Relaxed structures: amorphous SiO2/HfO2 with an oxide layer of 50% Ga and 50% P

Each slab has the added oxide between SiO2 below and HfO2 above. Learned potentials melted, quenched and relaxed it. DFT then relaxed only its middle, for up to 12 steps.

A slab (Ga4Hf24O112P4Si24), relaxed in r2SCAN:
168
Lattice="10.5 0 0 0 10.5 0 0 0 29" pbc="T T F"
O 5.556 5.339 5.041
O 2.915 6.08 5.068
O 3.831 10.454 5.08
O 4.749 7.971 5.161
O 6.627 9.704 5.184
O 1.243 9.675 5.315
Si 4.431 6.442 5.546
O 7.293 3.114 5.593
O 9.223 9.119 5.583
Si 5.069 9.499 5.62
O 1.045 4.351 5.702
O 0.517 7.113 5.7
Si 2.395 0.167 5.878
O 1.891 1.73 5.933
O 9.864 2.401 6.004
Si 6.113 4.17 6.039
Si 1.555 5.878 5.957
Si 0.204 8.68 6.091
Si 7.862 9.688 6.261
Si 0.844 2.901 6.438
O 4.822 3.277 6.511
Si 8.362 2.306 6.57
O 8.015 0.734 6.749
O 4.457 6.346 7.16
O 5.171 9.845 7.219
O 6.718 4.893 7.378
O 2.683 10.059 7.365
O 1.917 5.953 7.538
O 7.599 8.615 7.476
O 0.293 8.938 7.698
O 8.348 3.036 8.041
Si 4.509 2.993 8.091
O 0.941 3.118 8.051
Si 3.371 5.82 8.223
Si 4.021 10.445 8.201
O 3.85 1.557 8.29
Si 7.117 3.914 8.622
O 3.652 4.265 8.64
O 0.899 0.727 8.928
O 5.878 2.93 8.955
Si 7.253 8.212 8.985
O 5.958 7.281 9.132
Si 0.343 9.722 9.129
Si 0.819 2.252 9.413
O 3.482 6.723 9.569
O 4.094 9.751 9.593
O 9.364 10.036 9.679
O 8.466 7.426 9.763
O 6.92 9.593 9.817
O 7.541 4.686 9.946
O 9.968 2.675 10.26
Si 4.9 6.991 10.327
O 1.163 8.975 10.33
O 2.044 2.435 10.475
Si 8.156 10.056 10.753
O 5.276 5.606 11.067
Si 4.534 9.771 11.147
O 7.996 1.109 11.309
Si 6.753 4.991 11.349
Si 8.67 7.309 11.396
O 4.984 8.216 11.387
O 5.44 0.511 11.518
Si 9.295 2.042 11.579
O 10.142 6.86 11.841
Si 1.872 8.875 11.791
O 10.344 0.822 11.939
O 8.391 8.883 11.876
O 3.113 9.892 11.902
Si 2.282 2.894 11.992
O 7.619 6.213 12.002
O 6.6 3.602 12.128
Ga 5.592 2.09 12.348
O 1.434 4.223 12.29
O 2.181 7.406 12.321
O 3.818 3.095 12.406
O 9.283 3.002 12.874
Hf 0.969 5.983 13.023
O 1.816 1.639 13.101
O 1.009 9.583 13.06
P 0.65 0.572 13.223
O 9.795 5.21 13.924
O 5.354 1.835 14.118
P 9.396 3.788 14.265
O 10.403 0.788 14.488
O 2.952 5.181 14.464
Hf 4.13 3.221 14.59
O 8.011 3.744 14.858
O 10.495 3.199 15.138
O 1.226 6.756 15.148
P 2.455 5.91 15.716
O 5.244 4.014 15.928
O 1.734 10.312 15.869
O 2.836 2.64 15.959
Hf 1.067 1.685 16.144
O 3.306 7.113 16.263
Ga 7.009 3.883 16.405
Hf 1.579 8.524 16.479
O 5.804 10.12 16.609
O 2.156 5.019 16.909
O 7.709 8.404 17.276
O 7.655 2.534 17.467
O 7.354 5.367 17.489
O 5.026 1.909 17.73
O 10.424 2.004 17.735
O 0.084 8.173 17.68
P 6.625 9.389 17.684
Hf 3.751 3.482 17.894
Hf 4.161 0.056 17.997
O 4.617 5.282 18.041
O 2.773 8.966 18.028
O 2.441 1.243 18.052
O 9.92 5.02 18.068
Hf 8.746 6.799 18.18
O 5.399 8.611 18.336
Ga 9.029 3.356 18.444
Hf 3.926 7.144 18.465
O 7.165 10.451 18.672
O 2.22 3.597 19.192
Hf 6.384 1.832 19.319
O 2.108 6.864 19.349
Hf 1.042 1.65 19.428
Hf 0.95 5.165 19.427
Hf 6.309 5.184 19.442
Ga 0.831 8.426 19.549
O 7.577 3.483 19.732
O 7.617 6.661 19.66
O 4.732 0.308 19.795
O 4.986 3.376 19.765
O 0.353 10.258 19.75
O 10.295 3.29 19.922
O 10.159 6.913 19.868
O 4.951 6.679 20.01
O 0.949 1.609 21.536
O 6.199 1.609 21.534
O 0.95 5.109 21.538
O 6.2 5.111 21.535
O 0.953 8.604 21.54
O 6.201 8.607 21.536
O 3.672 1.617 21.729
O 8.922 1.608 21.728
O 3.671 5.12 21.731
O 8.923 5.112 21.732
O 3.672 8.615 21.731
O 8.924 8.609 21.731
Hf 4.787 3.368 22.017
Hf 10.037 3.36 22.018
Hf 4.79 6.866 22.02
Hf 10.041 6.861 22.023
Hf 4.787 10.365 22.017
Hf 10.038 10.36 22.018
Hf 2.202 1.615 23.119
Hf 7.45 1.608 23.118
Hf 2.202 5.116 23.123
Hf 7.452 5.11 23.12
Hf 2.205 8.613 23.124
Hf 7.453 8.609 23.12
O 0.906 3.366 23.493
O 3.348 3.367 23.544
O 6.156 3.364 23.492
O 8.597 3.358 23.541
O 0.911 6.86 23.499
O 6.16 6.861 23.494
O 8.602 6.861 23.548
O 0.906 10.365 23.493
O 3.348 10.367 23.542
O 6.155 10.363 23.492
O 8.597 10.359 23.542
O 3.354 6.868 23.55

A slab (Ga4Hf24O112P4Si24), relaxed in r2SCAN:
168
Lattice="10.5 0 0 0 10.5 0 0 0 29" pbc="T T F"
O 7.792 6.409 5.085
O 9.318 0.576 5.198
O 6.5 4.325 5.237
O 5.131 6.697 5.193
O 0.735 9.336 5.222
O 4.4 3.028 5.275
O 9.634 3.344 5.368
O 7.236 1.981 5.523
O 1.735 3.892 5.46
O 2.828 7.731 5.482
O 10.344 5.91 5.576
Si 6.416 5.857 5.659
Si 5.953 2.95 5.839
O 9.013 8.357 5.838
Si 8.843 1.992 5.858
Si 9.833 9.723 5.934
Si 0.259 4.372 5.979
Si 9.035 6.769 6.04
Si 2.049 9.017 6.08
Si 3.193 3.701 6.188
O 2.794 10.474 6.187
Si 3.943 6.858 6.295
O 3.531 5.275 6.669
O 3.059 2.506 7.31
O 6.294 5.914 7.288
O 9.304 1.963 7.427
O 5.747 2.725 7.428
Si 2.815 0.906 7.54
O 4.352 7.884 7.531
O 9.842 10.011 7.534
O 0.318 4.396 7.606
O 8.743 6.346 7.613
O 1.593 8.544 7.562
O 1.346 0.961 8.23
Si 10.226 0.905 8.261
O 3.918 0.04 8.425
Si 7.461 5.685 8.39
O 7.516 4.09 8.707
Si 4.2 8.945 8.802
Si 6.205 3.141 8.917
Si 0.871 5.055 8.99
O 0.786 6.664 9.079
Si 1.419 8.141 9.12
O 2.458 4.793 9.19
O 4.829 3.735 9.472
O 5.614 8.948 9.644
O 2.946 8.365 9.686
O 9.663 0.767 9.768
O 6.917 6.339 9.754
O 0.391 8.984 10.028
O 10.463 4.396 10.146
O 6.806 2.289 10.181
Si 3.602 4.413 10.253
O 8.243 9.079 10.499
Si 9.695 9.885 10.638
Si 6.686 8.787 10.848
O 4.375 5.748 10.872
Si 5.981 5.984 11.065
O 2.866 3.391 11.257
O 4.409 0.991 11.398
Si 7.208 3.105 11.553
Si 9.974 4.473 11.697
O 6.505 4.574 11.702
O 8.77 3.335 11.796
O 6.256 7.461 11.765
O 6.398 9.969 12.011
O 9.55 5.969 12.059
O 10.054 10.31 12.142
P 5.445 0.726 12.367
O 6.508 1.973 12.631
Si 2.02 3.048 12.602
O 0.703 3.982 12.635
O 1.517 1.517 12.806
Si 0.369 0.495 13.389
O 8.291 8.466 13.548
Ga 9.289 6.945 13.575
O 3.122 3.493 13.696
O 5.215 0.349 13.831
Hf 6.685 9.176 14.237
O 1.169 9.747 14.16
O 8.133 5.807 14.429
O 9.885 1.142 14.453
O 0.36 7.382 14.46
O 7.621 3.372 14.58
Ga 6.474 1.968 14.77
O 4.434 5.282 14.837
P 3.837 3.876 15.023
O 7.351 0.394 15.192
O 4.936 2.813 15.215
P 0.773 8.653 15.218
P 8.036 4.633 15.377
O 5.95 7.845 15.357
Ga 9.107 0.459 15.999
O 10.003 9.161 16.008
O 2.794 3.794 16.104
O 9.364 4.338 16.062
O 1.958 8.394 16.124
Ga 5.273 6.285 16.225
O 6.897 4.981 16.385
O 9.974 1.271 17.376
O 7.744 2.43 17.633
O 4.718 5.05 17.602
O 4.656 7.56 17.601
O 4.583 10.145 17.734
O 7.972 10.152 17.672
Hf 9.675 3.289 17.832
O 7.887 7.641 17.794
O 4.694 2.544 17.989
O 1.134 2.9 18.098
Hf 2.896 9.025 18.069
Hf 6.262 8.976 18.149
Hf 2.982 3.699 18.212
O 0.974 9.668 18.184
Hf 6.346 3.824 18.271
Hf 9.598 8.975 18.314
O 8.518 4.732 18.653
Hf 0.902 1.046 19.308
Hf 7.989 1.117 19.337
O 2.769 0.101 19.383
Hf 4.55 1.092 19.386
O 2.823 5.229 19.357
Hf 4.408 6.359 19.371
Hf 7.941 6.439 19.429
O 6.193 5.271 19.637
O 6.307 10.442 19.569
O 9.617 7.628 19.748
O 3.072 7.932 19.672
O 9.626 10.4 19.723
O 9.672 2.447 19.764
O 2.895 2.468 19.849
O 6.231 7.795 19.787
O 6.376 2.489 19.854
O 1.018 1.317 21.485
O 4.515 1.318 21.485
O 8.016 1.319 21.486
O 1.018 6.569 21.477
O 4.518 6.57 21.477
O 8.019 6.57 21.478
O 1.018 3.844 21.675
O 4.515 3.844 21.672
O 8.017 3.846 21.674
O 1.017 9.096 21.674
O 4.523 9.097 21.673
O 8.021 9.098 21.671
Hf 2.766 2.727 21.967
Hf 6.265 2.73 21.964
Hf 9.766 2.729 21.966
Hf 2.77 7.981 21.957
Hf 6.271 7.981 21.958
Hf 9.768 7.98 21.96
Hf 1.018 0.064 23.068
Hf 4.52 0.064 23.067
Hf 8.02 0.065 23.068
Hf 1.019 5.317 23.062
Hf 4.517 5.317 23.06
Hf 8.018 5.317 23.062
O 2.765 1.357 23.443
O 6.263 1.362 23.44
O 9.77 1.36 23.44
O 2.766 6.61 23.429
O 6.268 6.612 23.432
O 9.771 6.61 23.434
O 2.768 4.167 23.491
O 6.266 4.171 23.486
O 9.767 4.169 23.489
O 2.771 9.415 23.487
O 6.273 9.418 23.489
O 9.766 9.416 23.492

A slab (Ga4Hf24O112P4Si24), relaxed in r2SCAN:
168
Lattice="10.5 0 0 0 10.5 0 0 0 30" pbc="T T F"
O 3.676 7.601 5.469
O 3.082 10.198 5.602
O 5.307 5.463 5.684
O 2.122 2.226 5.765
O 2.661 4.949 5.759
O 0.123 4.007 5.96
O 5.762 9.239 5.975
Si 3.829 6.07 6.066
Si 4.127 9.036 6.148
O 0.396 0.261 6.193
O 7.866 4.524 6.218
O 7.292 7.121 6.209
Si 1.979 0.696 6.341
O 8.884 2.026 6.318
Si 1.704 3.715 6.322
O 8.358 9.813 6.272
Si 9.169 3.607 6.643
Si 6.698 5.622 6.565
Si 7.172 8.71 6.641
Si 9.377 0.523 6.771
O 3.804 6.419 7.649
O 4.008 9.13 7.764
O 2.336 0.606 7.936
O 1.901 3.538 7.925
O 6.119 5.39 8.117
O 9.402 3.874 8.228
O 7.287 8.563 8.275
O 9.405 0.626 8.398
O 8.967 6.445 8.512
Si 4.685 5.792 8.84
Si 3.455 10.267 8.76
Si 9.754 5.168 9.133
O 0.86 5.498 9.185
Si 8.414 7.812 9.186
O 4.608 0.813 9.283
Si 2.037 4.359 9.305
O 3.627 4.702 9.453
O 9.597 8.858 9.525
Si 9.531 10.444 9.834
O 2.754 9.486 9.986
O 5.003 6.746 10.082
O 1.63 3.545 10.637
O 9.308 4.88 10.619
O 0.336 0.327 10.686
O 8.292 0.467 10.748
O 7.829 7.47 10.652
Si 4.731 1.038 10.917
O 6.123 1.708 11.344
O 3.549 2.009 11.366
Si 3.148 9.249 11.542
Si 4.643 6.765 11.673
O 4.517 10.125 11.71
Si 7.64 1.512 11.789
Si 2.291 2.834 11.927
O 3.334 7.689 11.884
O 8.379 2.919 11.982
Si 8.764 4.492 12.066
Si 7.379 7.068 12.134
Si 0.782 0.366 12.235
O 4.553 5.287 12.276
O 7.484 5.458 12.326
O 5.867 7.533 12.373
O 1.95 9.798 12.476
O 1.19 1.861 12.585
O 2.716 3.772 13.133
O 10.043 0.006 13.237
O 9.85 4.859 13.19
O 7.731 0.817 13.293
O 8.227 7.806 13.31
Si 4.079 4.494 13.627
P 8.936 0.497 14.206
O 5.171 3.564 14.294
O 3.506 5.7 14.588
O 1.302 7.04 14.625
Si 7.804 8.26 14.835
Hf 10.12 5.778 14.887
O 8.602 9.73 15.053
O 6.284 8.5 15.164
O 9.309 1.477 15.255
P 2.263 6.115 15.413
O 6.038 0.847 15.711
O 1.301 4.936 15.71
O 8.832 7.301 15.705
Ga 5.48 2.568 15.862
O 9.013 4.541 15.93
Ga 5.244 9.818 16.155
O 3.305 10.252 16.172
O 2.837 6.747 16.642
O 0.788 10.414 16.552
O 7 3.338 16.748
O 4.095 2.893 16.942
P 7.96 4.447 17.058
Hf 9.288 0.127 17.162
O 7.272 5.815 17.202
P 2.187 10.275 17.209
Ga 8.333 7.293 17.696
O 5.106 8.753 17.651
O 7.803 9.106 17.658
O 2.228 8.918 18.015
O 2.309 0.824 18.326
Hf 3.816 7.342 18.341
O 8.778 4.256 18.365
O 9.018 1.483 18.499
O 4.687 5.545 18.451
O 9.968 6.957 18.539
Hf 3.917 3.61 18.708
O 9.992 9.667 18.728
O 2.103 4.199 19.043
O 5.95 0.464 19.154
Hf 6.39 9.028 19.313
Hf 0.782 8.267 19.471
O 5.854 3.562 19.608
O 7.513 7.083 19.552
O 2.339 6.973 19.662
Hf 9.295 3.187 20
O 5.09 7.585 19.961
Hf 5.819 5.606 20.227
Hf 9.341 0.333 20.331
O 3.826 2.184 20.298
Hf 2.386 0.82 20.419
O 0.232 1.9 20.447
Hf 9.21 6.238 20.434
Hf 5.861 1.763 20.547
Ga 2.134 5.323 20.479
O 7.907 1.977 20.73
O 0.129 4.694 20.752
O 7.678 9.69 20.798
O 0.682 9.902 20.835
O 3.719 9.992 20.837
O 7.724 4.773 20.874
O 3.98 4.888 20.912
O 0.101 7.405 21.051
O 2.221 0.639 22.497
O 5.721 0.642 22.491
O 9.212 0.641 22.493
O 2.223 5.891 22.501
O 5.725 5.894 22.503
O 9.214 5.892 22.505
O 2.225 3.362 22.69
O 5.722 3.365 22.695
O 9.22 3.366 22.693
O 2.224 8.612 22.692
O 5.726 8.612 22.696
O 9.223 8.612 22.692
Hf 0.473 4.479 22.982
Hf 3.974 4.479 22.983
Hf 7.471 4.482 22.986
Hf 0.472 9.727 22.978
Hf 3.976 9.726 22.976
Hf 7.473 9.728 22.977
Hf 2.223 1.889 24.08
Hf 5.721 1.888 24.079
Hf 9.219 1.891 24.079
Hf 2.224 7.142 24.084
Hf 5.725 7.141 24.089
Hf 9.222 7.142 24.088
O 0.465 0.594 24.449
O 3.975 0.592 24.449
O 7.468 0.595 24.451
O 0.474 3.035 24.502
O 3.97 3.034 24.509
O 7.471 3.037 24.509
O 0.474 5.845 24.456
O 3.973 5.844 24.458
O 7.47 5.845 24.467
O 0.474 8.288 24.507
O 3.974 8.287 24.507
O 7.476 8.29 24.511

A slab (Ga4Hf24O112P4Si24), relaxed in r2SCAN:
168
Lattice="10.5 0 0 0 10.5 0 0 0 30" pbc="T T F"
O 2.317 4.683 5.469
O 10.159 4.002 5.631
O 4.77 3.497 5.662
O 4.715 6.122 5.739
O 7.372 3.883 6.021
Si 3.841 4.795 6.061
O 1.594 2.268 6.242
Si 1.159 3.825 6.257
O 6.919 7.622 6.273
O 6.469 1.469 6.494
Si 6.066 3.047 6.545
O 2.811 0.039 6.615
Si 8.874 3.632 6.583
O 8.157 9.908 6.616
Si 5.41 7.195 6.749
O 4.389 8.449 6.817
O 8.982 2.022 6.876
O 9.612 7.793 7.029
Si 7.846 0.887 7.172
Si 8.081 8.376 7.157
Si 2.26 1.358 7.391
Si 3.17 9.232 7.508
O 3.602 4.779 7.66
O 1.856 8.238 7.675
O 1.033 4.197 7.844
O 8.996 4.578 7.905
O 5.712 3.369 8.117
O 3.384 2.216 8.204
Si 0.318 7.854 8.15
O 5.585 6.609 8.264
O 1.217 0.791 8.494
Si 4.162 3.597 8.603
O 7.567 8.204 8.716
O 7.768 0.681 8.757
Si 10.361 4.846 8.758
O 0.245 6.421 8.924
O 3.718 9.927 8.884
O 10.392 9.069 9.127
Si 6.859 6.846 9.264
O 7.416 5.367 9.436
Si 0.466 10.472 9.712
O 5.524 1.048 9.846
Si 7.087 1.351 10.039
O 7.529 2.88 10.239
O 4.287 3.713 10.247
O 9.745 4.391 10.237
Si 4.466 10.41 10.228
O 9.944 0.987 10.548
Si 8.094 4.374 10.512
O 6.966 7.339 10.768
O 1.407 9.896 10.891
O 5.087 9.121 10.958
O 7.654 0.383 11.226
O 3.521 0.606 11.35
Si 6.083 8.175 11.776
P 9.069 0.658 11.891
Si 4.515 3.309 11.855
O 7.486 4.893 11.946
Si 2.255 10.45 12.112
O 5.604 2.187 12.349
O 2.974 3.13 12.388
O 5.354 6.914 12.458
O 8.735 1.963 12.688
O 9.657 10.062 12.652
O 4.999 4.548 12.784
Si 6.23 5.571 12.792
O 7.098 8.89 12.785
O 2.728 9.12 12.977
O 1.609 1.046 13.119
Ga 7.044 1.989 13.563
Si 2.128 2.527 13.594
O 0.826 3.45 14
O 5.003 9.005 14.064
O 6.884 5.901 14.234
P 3.501 9.063 14.331
Si 6.653 9.373 14.254
O 6.821 0.427 14.494
O 2.929 2.344 14.989
O 6.609 3.034 15.098
O 9.096 3.531 15.118
O 3.26 10.378 15.056
O 3.012 7.908 15.178
O 7.289 8.305 15.303
P 0.096 3.588 15.385
Si 6.729 6.801 15.565
Hf 4.707 2.828 15.861
O 0.431 4.924 16.041
O 0.522 2.349 16.242
O 5.271 6.922 16.235
O 0.315 9.762 16.245
Hf 1.778 0.467 16.291
Ga 7.779 3.905 16.366
O 4.579 4.534 16.62
O 7.424 5.78 16.677
Ga 3.835 8.147 16.889
O 5.17 9.454 16.983
O 4.85 1.793 17.437
O 2.484 9.418 17.64
O 9.324 7.436 17.848
O 9.258 3.803 17.88
Hf 10.455 5.649 17.993
Hf 5.559 5.661 17.988
O 2.041 1.331 18.055
O 6.785 3.757 18.05
Hf 0.161 8.96 18.086
O 6.963 0.009 18.332
P 5.87 9.421 18.346
O 9.915 0.457 18.39
O 3.987 6.997 18.401
O 1.252 7.171 18.363
O 6.501 7.969 18.445
O 1.306 4.11 18.493
Hf 0.224 2.315 18.571
Ga 5.451 2.592 18.984
O 4.545 4.381 19.231
O 4.715 9.684 19.388
Hf 2.99 0.393 19.607
Hf 8.138 3.961 19.742
O 9.412 5.63 19.737
Hf 8.139 7.495 19.722
Hf 8.371 0.311 19.827
Hf 2.632 7.433 19.771
O 9.503 9.037 19.835
Hf 2.768 3.794 19.862
O 4.012 2.035 20.027
O 9.312 2.298 20.011
O 6.852 5.726 20.008
O 6.821 2.235 20.212
O 1.771 9.247 20.185
O 1.511 2.116 20.273
O 2.009 5.672 20.367
O 7.125 9.194 20.43
O 2.846 0.43 21.91
O 8.097 0.423 21.918
O 2.844 3.931 21.914
O 8.095 3.928 21.918
O 2.84 7.439 21.912
O 8.092 7.427 21.916
O 0.32 0.43 22.105
O 5.572 0.429 22.111
O 0.319 3.932 22.106
O 5.571 3.93 22.112
O 0.315 7.432 22.106
O 5.566 7.43 22.109
Hf 1.437 2.181 22.395
Hf 6.686 2.179 22.404
Hf 1.433 5.683 22.397
Hf 6.683 5.681 22.402
Hf 1.435 9.181 22.394
Hf 6.685 9.179 22.402
Hf 4.099 0.428 23.496
Hf 9.354 0.427 23.498
Hf 4.099 3.929 23.498
Hf 9.351 3.928 23.499
Hf 4.096 7.431 23.497
Hf 9.349 7.429 23.498
O 0 2.178 23.919
O 2.808 2.182 23.867
O 5.248 2.179 23.924
O 8.06 2.181 23.873
O 2.804 5.685 23.868
O 5.245 5.68 23.924
O 8.058 5.681 23.872
O 10.498 5.68 23.921
O 0 9.18 23.921
O 2.807 9.186 23.868
O 5.247 9.178 23.924
O 8.058 9.179 23.875

A slab (Ga4Hf24O112P4Si24), relaxed in r2SCAN:
168
Lattice="10.5 0 0 0 10.5 0 0 0 30" pbc="T T F"
O 1.498 8.148 5.43
O 9.318 9.075 5.532
O 4.139 8.991 5.56
O 6.758 9.815 5.8
O 3.448 6.298 5.85
Si 2.994 7.885 6.033
Si 0.307 8.926 6.221
O 0.81 10.486 6.325
Si 5.265 9.789 6.486
Si 8.231 9.89 6.458
O 5.073 0.924 6.66
O 8.931 0.849 6.85
O 4.364 3.748 6.891
O 0.397 2.699 7.103
Si 3.603 5.219 7.111
Si 0.012 1.104 7.213
Si 4.455 2.186 7.498
O 2.082 4.79 7.542
O 2.825 8.132 7.641
O 10.45 8.149 7.64
O 2.952 1.601 7.696
O 5.263 8.869 7.864
O 8.076 9.159 7.891
Si 1.056 3.74 8.211
O 4.382 6.175 8.219
O 8.307 6.559 8.311
Si 4.171 7.804 8.499
Si 9.045 8.014 8.469
O 0.596 0.721 8.711
O 5.297 2.321 8.897
Si 2.056 1.378 9.029
O 6.665 4.502 9.012
O 10.365 4.466 9.018
O 1.788 2.935 9.434
Si 7.576 5.758 9.516
Si 5.82 3.442 9.863
O 9.477 8.29 9.981
O 4.055 8.152 10.082
O 2.659 0.606 10.277
O 6.719 6.806 10.402
O 4.624 4.235 10.559
Si 9.848 4.183 10.59
O 8.652 5.267 10.629
O 9.18 2.715 10.796
O 6.577 2.527 10.91
Si 9.908 8.096 11.508
O 0.724 7.108 11.582
Si 4.275 8.557 11.658
Si 3.052 0.832 11.834
Si 7.905 2.418 11.781
O 2.794 5.135 11.939
Si 3.912 3.955 11.977
O 0.221 4.363 11.963
Si 6.982 7.237 11.96
O 4.128 10.139 12.018
O 3.454 2.385 12.058
O 10.346 9.525 12.135
O 8.518 7.686 12.244
O 5.778 8.288 12.182
Si 2.019 6.508 12.415
O 7.965 0.989 12.453
O 3.139 7.688 12.483
O 1.876 0.506 12.904
O 7.682 3.596 12.893
O 6.724 6.055 13.007
O 5.013 4.121 13.163
Si 0.572 10.194 13.39
Si 6.534 4.563 13.528
Si 0.555 4.49 13.573
O 1.337 5.923 13.785
O 10.168 0.878 14.137
Ga 8.234 0.641 14.176
O 1.411 3.24 14.163
O 9.721 4.553 14.501
O 0.847 9.081 14.541
O 7.746 9.515 14.674
O 6.82 4.518 15.13
Ga 0.785 1.979 15.288
O 7.663 2.028 15.322
O 4.526 3.328 15.73
Hf 8.577 3.852 15.863
Ga 6.131 2.465 16.266
O 1.346 0.548 16.388
O 3.441 5.592 16.375
O 9.318 7.606 16.423
Ga 7.98 9.149 16.383
Hf 0.701 9.091 16.487
O 10.067 2.566 16.645
P 3.612 4.031 16.684
O 5.316 0.911 16.788
O 2.202 7.686 16.948
O 2.285 3.361 16.963
O 9.439 10.136 16.959
O 6.26 9.08 17.144
O 8.923 5.254 17.424
P 2.927 6.539 17.61
O 7.05 3.306 17.696
P 9.179 6.775 17.727
P 5.716 10.342 17.82
Hf 0.122 1.091 18.077
O 4.258 4.086 18.103
O 2.083 5.597 18.462
O 10.484 6.83 18.487
O 4.105 6.956 18.489
O 8.05 7.412 18.529
O 0.712 9.659 18.637
O 6.886 0.39 18.665
O 4.468 10.118 18.697
O 1.717 1.674 19.177
Hf 2.324 3.524 19.224
O 9.183 1.78 19.299
Hf 8.794 3.782 19.276
O 0.304 4.05 19.296
Hf 5.78 3.766 19.45
O 7.235 5.189 19.469
O 4.125 2.515 20.023
Hf 0.583 5.922 20.349
Hf 3.904 0.603 20.426
O 7.193 2.746 20.398
Hf 7.651 0.791 20.483
O 1.961 7.475 20.537
Hf 0.547 9.048 20.489
Hf 4.113 6.764 20.603
Hf 7.708 6.798 20.553
O 5.862 7.608 20.695
O 5.119 5.034 20.823
O 9.655 7.52 20.765
O 2.268 4.795 20.926
O 9.197 5.011 20.943
O 5.752 0.044 21.028
O 2.267 10.096 21.023
O 9.255 10.129 20.973
O 0.488 0.971 22.638
O 3.973 0.963 22.633
O 7.493 0.965 22.638
O 0.49 6.22 22.633
O 3.989 6.216 22.636
O 7.471 6.219 22.638
O 0.483 3.697 22.835
O 3.982 3.687 22.819
O 7.478 3.693 22.825
O 0.488 8.943 22.825
O 3.986 8.939 22.827
O 7.49 8.943 22.835
Hf 2.236 4.81 23.116
Hf 5.728 4.812 23.12
Hf 9.23 4.808 23.118
Hf 2.237 10.06 23.119
Hf 5.736 10.054 23.117
Hf 9.24 10.062 23.124
Hf 0.484 2.224 24.222
Hf 3.98 2.223 24.214
Hf 7.481 2.226 24.216
Hf 0.488 7.476 24.216
Hf 3.985 7.472 24.22
Hf 7.484 7.472 24.222
O 2.232 0.932 24.594
O 5.731 0.932 24.58
O 9.238 0.934 24.596
O 2.237 3.374 24.645
O 5.728 3.373 24.645
O 9.226 3.373 24.644
O 2.237 6.183 24.588
O 5.73 6.18 24.599
O 9.233 6.183 24.584
O 2.235 8.625 24.646
O 5.735 8.622 24.647
O 9.24 8.622 24.648
